Relaxed structures: Fm-3m Ag(110) on P-3m1 Ag2BaS2(10-11)

6 cells of Ag(110) on 2 of Ag2BaS2(10-11), with [1-10] along [2-1-1-3]; the film is strained by +4.6% and −4.3% in the plane and −0.2% along its normal. The learned potential PET-MAD placed the film on the substrate, for up to three pairs of terminations. DFT then relaxed up to 6 Å on each side of the interface, with the rest of the substrate held and the rest of the film rigid, and the same atoms of each slab alone.

The interface (Ag76Ba14S28), relaxed in r2SCAN+rVV10:
118
Lattice="2.1763 8.1296 0 -8.7052 0 0 0 0 46.08" pbc="T T F"
S -6.53 3.649 6.569
S -2.177 3.649 6.569
Ag -4.354 2.37 6.756
Ag -0.001 2.37 6.756
Ba -4.354 5.799 6.83
Ba -0.001 5.799 6.83
S -6.531 7.981 7.197
S -2.179 7.981 7.197
Ag -6.53 1.087 8.081
Ag -2.177 1.087 8.081
Ag -6.529 3.968 9.17
Ag -2.177 3.968 9.17
S -4.353 5.306 9.951
S -0.001 5.306 9.951
Ba -6.531 7.499 10.279
Ba -2.179 7.499 10.279
S -6.53 1.629 10.582
S -2.177 1.629 10.582
Ag -4.353 2.958 11.249
Ag 0 2.958 11.249
Ag -4.353 5.7 12.651
Ag 0 5.7 12.651
S -6.529 7.052 13.361
S -2.176 7.052 13.361
Ba -6.529 1.138 13.62
Ba -2.176 1.138 13.62
S -4.353 3.354 13.879
S 0 3.354 13.879
Ag -6.529 4.706 14.589
Ag -2.176 4.706 14.589
Ag -6.529 7.448 15.99
Ag -2.176 7.448 15.99
S -6.529 0.67 16.701
S -2.176 0.67 16.701
Ba -4.353 2.886 16.96
Ba 0 2.886 16.96
S -6.529 5.102 17.218
S -2.176 5.102 17.218
Ag -4.353 6.454 17.929
Ag 0 6.454 17.929
Ag -6.529 1.067 19.33
Ag -2.176 1.067 19.33
S -4.353 2.418 20.041
S 0 2.418 20.041
Ba -6.529 4.634 20.3
Ba -2.176 4.634 20.3
S -4.353 6.85 20.558
S 0 6.85 20.558
Ag -4.353 0.072 21.269
Ag 0 0.072 21.269
Ag -4.353 2.814 22.67
Ag 0 2.814 22.67
S -6.531 4.158 23.375
S -2.169 4.167 23.354
Ba 0.012 6.396 23.633
Ba -4.359 6.359 23.69
S -4.381 0.429 23.904
S -0.005 0.459 23.909
Ag -2.217 1.727 24.47
Ag -6.532 1.783 24.555
Ag -1.542 4.229 25.863
Ag -6.447 4.584 25.973
S -0.024 5.977 26.727
S -4.582 6.094 26.795
Ba -0.137 0.2 27.049
S -6.517 2.229 27.142
S -2.39 2.235 27.102
Ba -2.28 8.129 27.051
Ag 0.539 3.83 28.181
Ag -3.359 4.398 28.152
Ag -4.864 6.625 29.481
Ag -6.472 1.293 29.594
Ag -1.679 2.643 29.582
Ag -5.721 3.969 29.604
Ag -1.079 5.494 29.568
Ag -0.246 8.111 29.756
Ag -4.082 1.996 30.948
Ag 1.393 6.017 30.851
Ag -2.647 7.434 30.949
Ag -0.042 0.576 30.954
Ag 0.619 3.333 30.99
Ag -3.343 4.679 30.992
Ag -6.423 1.298 32.419
Ag -1.706 2.629 32.419
Ag -5.71 4.008 32.427
Ag -0.987 5.372 32.414
Ag -4.992 6.715 32.374
Ag -0.259 8.065 32.485
Ag 1.375 6.036 33.829
Ag -0.067 0.615 33.864
Ag -4.071 1.973 33.856
Ag 0.643 3.329 33.859
Ag -3.347 4.681 33.852
Ag -2.64 7.391 33.853
Ag -6.429 1.295 35.308
Ag -1.714 2.65 35.308
Ag -5.703 4.005 35.308
Ag -0.988 5.36 35.308
Ag -4.978 6.715 35.308
Ag -0.263 8.069 35.308
Ag -0.082 0.622 36.724
Ag -4.072 1.977 36.724
Ag 0.643 3.332 36.724
Ag -3.347 4.686 36.724
Ag 1.369 6.041 36.724
Ag -2.621 7.396 36.724
Ag -6.431 1.295 38.225
Ag -1.716 2.65 38.225
Ag -5.705 4.005 38.225
Ag -0.99 5.36 38.225
Ag -4.98 6.715 38.225
Ag -0.265 8.07 38.225
Ag -0.086 0.618 39.535
Ag -4.076 1.973 39.535
Ag 0.64 3.328 39.535
Ag -3.35 4.683 39.535
Ag 1.365 6.038 39.535
Ag -2.625 7.393 39.535

The strained slab of Fm-3m Ag(110) alone (Ag48), relaxed in r2SCAN+rVV10:
48
Lattice="2.1763 8.1296 0 -8.7052 0 0 0 0 23.04" pbc="T T F"
Ag -6.429 1.296 6.539
Ag -1.717 2.654 6.539
Ag -5.705 4.006 6.54
Ag -0.992 5.363 6.539
Ag -4.979 6.716 6.539
Ag -0.266 8.073 6.539
Ag -0.083 0.621 7.847
Ag 0.642 3.331 7.849
Ag 1.367 6.041 7.848
Ag -4.073 1.975 7.852
Ag -3.348 4.686 7.852
Ag -2.622 7.395 7.851
Ag -6.432 1.302 9.354
Ag -1.714 2.653 9.354
Ag -5.706 4.011 9.354
Ag -0.99 5.363 9.354
Ag -4.981 6.721 9.354
Ag -0.264 8.073 9.354
Ag -0.083 0.62 10.766
Ag -4.073 1.975 10.766
Ag 0.642 3.33 10.767
Ag -3.348 4.685 10.766
Ag 1.367 6.04 10.766
Ag -2.622 7.395 10.766
Ag -6.431 1.295 12.244
Ag -1.715 2.65 12.244
Ag -5.705 4.005 12.244
Ag -0.99 5.359 12.244
Ag -4.98 6.714 12.244
Ag -0.264 8.069 12.244
Ag -0.084 0.622 13.659
Ag -4.074 1.976 13.659
Ag 0.641 3.331 13.659
Ag -3.349 4.686 13.659
Ag 1.367 6.041 13.659
Ag -2.623 7.396 13.659
Ag -6.433 1.295 15.16
Ag -1.718 2.65 15.16
Ag -5.707 4.005 15.16
Ag -0.992 5.36 15.16
Ag -4.982 6.715 15.16
Ag -0.267 8.07 15.16
Ag -0.088 0.618 16.471
Ag -4.077 1.973 16.471
Ag 0.638 3.328 16.471
Ag -3.352 4.683 16.471
Ag 1.363 6.038 16.471
Ag -2.626 7.393 16.471
